Relaxed point defects in Ba3Ca4ClBrH12 (I4mm)

Each is one defect in a periodic cell, named by the atoms that it adds and removes. Nearby atoms may have rearranged, and its site needn't be the most stable one. Unless it was free, the lattice is the bulk crystal's, which may come from another functional.

Na in place of one Ca atom (Ba15Br5Ca19Cl5H60Na, charge -1), relaxed in r2SCAN:
105
Lattice="8.1745 -4.0873 0 4.0873 8.1745 0 2.0436 -2.0436 22.2675" pbc="T T T"
Ba 4.088 0 0.007
H 4.088 -2.053 1.693
H 8.175 -2.044 1.679
H 2.034 -0.001 1.699
H 6.141 0 1.7
H 10.219 0.002 1.685
H 8.176 2.043 1.679
H 4.088 2.053 1.694
H 6.132 4.087 1.685
H 10.218 4.086 1.685
H 4.086 6.131 1.679
Ca 6.132 -2.045 3.022
Ca 2.043 2.045 3.021
Ca 6.133 2.045 3.022
Ca 10.218 2.044 3.018
Ca 6.13 6.13 3.022
H 4.088 -2.043 4.342
H 8.175 -2.044 4.338
H 2.044 0 4.342
H 6.13 0 4.342
H 10.217 0.001 4.337
H 4.087 2.043 4.342
H 8.175 2.044 4.337
H 6.131 4.087 4.338
H 10.219 4.087 4.337
H 4.087 6.13 4.337
Ca 8.174 -4.088 5.673
Ca 4.087 0 5.674
Ca 8.174 0.001 5.672
Ca 4.087 4.087 5.672
Ca 8.175 4.088 5.673
H 4.087 -2.044 6.972
H 8.174 -2.044 6.97
H 2.043 0 6.971
H 6.131 0 6.971
H 10.218 0 6.969
H 4.087 2.045 6.972
H 8.174 2.044 6.969
H 6.131 4.088 6.969
H 10.218 4.087 6.969
H 4.087 6.131 6.97
Ba 6.131 -2.043 8.645
Ba 10.218 -2.044 8.645
Ba 6.131 2.045 8.644
Ba 10.217 2.044 8.644
Ba 6.131 6.132 8.645
Cl 8.174 -4.087 9.791
Cl 4.089 0 9.791
Cl 8.174 0 9.791
Cl 4.086 4.088 9.792
Cl 8.175 4.088 9.79
Br 6.13 -2.043 12.183
Br 10.221 -2.041 12.169
Br 6.131 2.047 12.169
Br 10.22 2.043 12.17
Br 6.129 6.132 12.17
Ba 8.179 -4.083 13.7
Ba 4.083 0 13.698
Ba 8.172 0.005 13.697
Ba 4.088 4.088 13.668
Ba 8.177 4.083 13.7
H 3.955 -2.046 15.224
H 8.306 -2.037 15.224
H 6.127 0.135 15.221
H 10.223 3.954 15.224
H 10.219 -4.086 15.289
H 10.234 0.034 15.275
H 8.175 2.044 15.29
H 12.295 2.028 15.277
H 4.054 2.062 15.277
H 6.114 4.055 15.277
Na 6.135 -2.04 16.618
Ca 10.2 -2.035 16.628
Ca 6.123 2.025 16.629
Ca 10.226 2.061 16.629
Ca 6.15 6.123 16.628
H 10.218 -4.087 17.92
H 10.233 0.041 17.931
H 8.173 2.043 17.92
H 12.305 2.029 17.931
H 4.046 2.056 17.931
H 6.117 4.045 17.931
H 3.96 -2.059 18.006
H 8.3 -2.03 18.004
H 6.116 0.123 18.002
H 10.233 3.957 18.007
Ca 8.168 -4.067 19.208
Ca 4.094 -0.022 19.209
Ca 8.153 -0.008 19.208
Ca 12.262 -0.001 19.22
Ca 8.196 4.093 19.209
H 10.215 -4.089 20.589
H 4.102 -2.042 20.629
H 8.161 -2.042 20.628
H 6.132 -0.014 20.63
H 10.221 -0.006 20.594
H 4.093 2.043 20.59
H 8.176 2.043 20.585
H 12.256 2.04 20.589
H 6.13 4.093 20.594
H 10.219 4.101 20.633
Ba 2.042 -2.041 22.245
Ba 10.22 -2.049 22.246
Ba 6.135 2.045 22.246
Ba 10.215 2.042 22.246

Na in place of one Ca atom (Ba15Br5Ca19Cl5H60Na, charge +1), loosely relaxed in r2SCAN:
105
Lattice="8.1745 -4.0873 0 4.0873 8.1745 0 2.0436 -2.0436 22.2675" pbc="T T T"
Ba 8.062 4.106 0.039
Ba 4.156 8.078 0.016
Ba 8.214 -0.029 0.114
Ba 4.142 0.124 0.248
H 4.174 -2.063 1.641
H 8.176 -2.067 1.626
H 10.264 0.035 1.596
H 10.246 4.041 1.555
H 6.174 -0.042 1.725
H 2.076 0.085 1.7
H 4.095 2.141 1.732
H 8.205 2.076 1.651
H 6.138 4.101 1.744
H 4.13 6.099 1.684
Ca 10.257 2.05 3.042
Ca 6.162 -2.067 3.066
Ca 2.069 2.066 3.09
Ca 6.168 2.078 3.091
Ca 6.146 6.123 3.069
H 4.113 -2.047 4.316
H 8.202 -2.036 4.32
H 2.072 0.004 4.331
H 6.155 0 4.333
H 10.239 0.014 4.305
H 4.112 2.044 4.348
H 8.206 2.053 4.326
H 10.255 4.084 4.297
H 4.115 6.137 4.337
H 6.156 4.097 4.359
Ca 8.205 -4.086 5.695
Ca 4.115 0.004 5.699
Ca 8.191 0.013 5.694
Ca 4.114 4.094 5.702
Ca 8.196 4.091 5.696
H 4.108 -2.04 6.97
H 8.197 -2.037 6.966
H 2.068 0.004 6.974
H 6.153 0.01 6.976
H 10.24 0.007 6.963
H 4.11 2.051 6.982
H 8.191 2.052 6.974
H 6.153 4.095 6.985
H 10.241 4.091 6.959
H 4.112 6.136 6.979
Ba 6.15 -2.035 8.643
Ba 10.239 -2.037 8.647
Ba 10.236 2.051 8.647
Ba 6.151 2.052 8.656
Ba 6.154 6.142 8.656
Cl 8.191 -4.077 9.843
Cl 8.194 0.008 9.836
Cl 8.194 4.099 9.85
Cl 4.109 0.013 9.856
Cl 4.106 4.097 9.857
Br 6.157 -2.004 12.174
Br 10.224 -2.03 12.192
Br 6.16 2.072 12.23
Br 10.214 2.065 12.179
Br 6.141 6.15 12.205
Ba 8.166 -4.06 13.607
Ba 4.104 0.015 13.602
Ba 8.199 0.015 13.641
Ba 4.076 4.119 13.597
Ba 8.217 4.13 13.614
H 10.21 -4.055 15.217
H 4.065 2.057 15.235
H 8.215 2.087 15.238
H 12.255 2.087 15.225
H 6.136 4.138 15.199
H 8.17 -2.036 15.323
H 6.155 -0.001 15.268
H 4.131 -2.014 15.382
H 10.231 0.027 15.41
H 10.238 4.133 15.358
Ca 6.131 2.088 16.436
Ca 6.15 6.168 16.499
Ca 10.183 -2.028 16.573
Ca 10.251 2.082 16.637
Ca 6.158 -2.036 16.677
H 10.372 -4.024 17.771
H 12.389 1.923 17.763
H 8.069 2.033 17.811
H 4.091 2.201 17.821
H 6.204 4.085 17.779
H 6.031 0.128 17.869
H 8.176 -1.871 18.039
H 10.16 4 18.102
H 4.099 -1.994 18.263
H 10.197 0.182 18.328
Na 8.516 -4.439 18.998
Ca 12.454 0.071 19.089
Ca 4.043 0.28 19.104
Ca 8.05 3.963 19.145
Ca 7.956 0.163 19.165
H 6.775 -3.191 20.093
H 7.368 -2.691 20.134
H 8.213 2.047 20.37
H 6.139 4.116 20.421
H 5.809 -0.088 20.537
H 3.986 2.323 20.524
H 10.458 -4.144 20.603
H 12.141 1.85 20.609
H 8.397 -0.393 21.427
H 8.642 4.463 21.395
Ba 6.257 2.069 22.238

Na in place of one Ca atom (Ba15Br5Ca19Cl5H60Na, atomic moments summing to 0.2 μB), loosely relaxed in r2SCAN:
105
Lattice="8.1745 -4.0873 0 4.0873 8.1745 0 2.0436 -2.0436 22.2675" pbc="T T T"
Ba 8.198 -0.072 0.107
Ba 8.102 4.162 0.064
Ba 4.084 8.13 0.051
Ba 4.21 0.082 0.194
H 10.266 -0.009 1.647
H 10.238 4.048 1.645
H 8.237 -2.074 1.715
H 4.095 -2.049 1.735
H 2.094 0.042 1.691
H 4.12 2.114 1.725
H 8.218 2.077 1.654
H 6.118 4.102 1.73
H 4.106 6.097 1.685
H 6.193 0.027 1.799
Ca 6.162 -2.055 2.995
Ca 10.242 2.043 3.011
Ca 2.08 2.055 3.049
Ca 6.171 2.075 3.05
Ca 6.146 6.143 3.033
H 8.201 -2.028 4.35
H 2.067 0.01 4.345
H 10.243 0.016 4.329
H 8.203 2.056 4.337
H 10.246 4.089 4.321
H 4.11 6.144 4.341
H 4.112 -2.034 4.352
H 6.152 0.012 4.368
H 4.115 2.055 4.358
H 6.16 4.103 4.356
Ca 8.195 -4.07 5.66
Ca 4.12 0.007 5.668
Ca 8.188 0.011 5.663
Ca 4.112 4.103 5.67
Ca 8.203 4.106 5.662
H 4.108 -2.031 6.991
H 8.197 -2.03 6.986
H 2.066 0.014 6.982
H 6.152 0.018 6.997
H 10.24 0.014 6.975
H 4.109 2.06 6.989
H 8.193 2.061 6.979
H 6.153 4.104 6.986
H 10.241 4.102 6.976
H 4.108 6.146 6.982
Ba 6.152 -2.028 8.629
Ba 10.238 -2.029 8.629
Ba 6.15 2.061 8.636
Ba 10.237 2.059 8.626
Ba 6.151 6.148 8.632
Cl 8.192 -4.073 9.848
Cl 8.194 0.018 9.844
Cl 8.193 4.105 9.849
Cl 4.108 0.019 9.854
Cl 4.105 4.105 9.855
Br 6.151 -2.007 12.185
Br 10.23 -2.029 12.196
Br 6.155 2.07 12.235
Br 10.215 2.066 12.189
Br 6.143 6.146 12.206
Ba 8.173 -4.061 13.627
Ba 4.099 0.011 13.633
Ba 4.077 4.118 13.624
Ba 8.212 4.128 13.642
Ba 8.199 0.011 13.656
H 10.213 -4.065 15.226
H 4.071 2.059 15.236
H 8.209 2.081 15.238
H 12.257 2.08 15.238
H 6.135 4.133 15.211
H 8.174 -2.039 15.304
H 6.156 0 15.262
H 10.242 4.123 15.343
H 4.13 -2.019 15.382
H 10.228 0.027 15.395
Ca 6.129 2.077 16.471
Ca 10.179 -2.012 16.627
Ca 6.157 6.175 16.558
Ca 6.16 -2.056 16.705
Ca 10.259 2.072 16.667
H 10.362 -4.026 17.795
H 6.035 0.1 17.847
H 12.389 1.921 17.796
H 8.08 2.013 17.808
H 4.113 2.179 17.812
H 6.207 4.07 17.788
H 8.186 -1.833 17.958
H 10.132 3.993 18.053
H 4.091 -2.015 18.231
H 10.21 0.116 18.256
Ca 12.451 0.026 19.117
Ca 4.072 0.263 19.126
Na 8.526 -4.48 19.199
Ca 7.96 0.147 19.183
Ca 8.054 3.944 19.176
H 6.624 -2.974 19.904
H 7.212 -2.468 19.935
H 8.206 2.026 20.386
H 6.147 4.104 20.431
H 5.875 -0.062 20.503
H 3.999 2.264 20.497
H 10.55 -4.2 20.582
H 12.108 1.728 20.595
H 8.453 -0.508 21.311
H 8.71 4.477 21.316
Ba 6.225 2.057 22.258
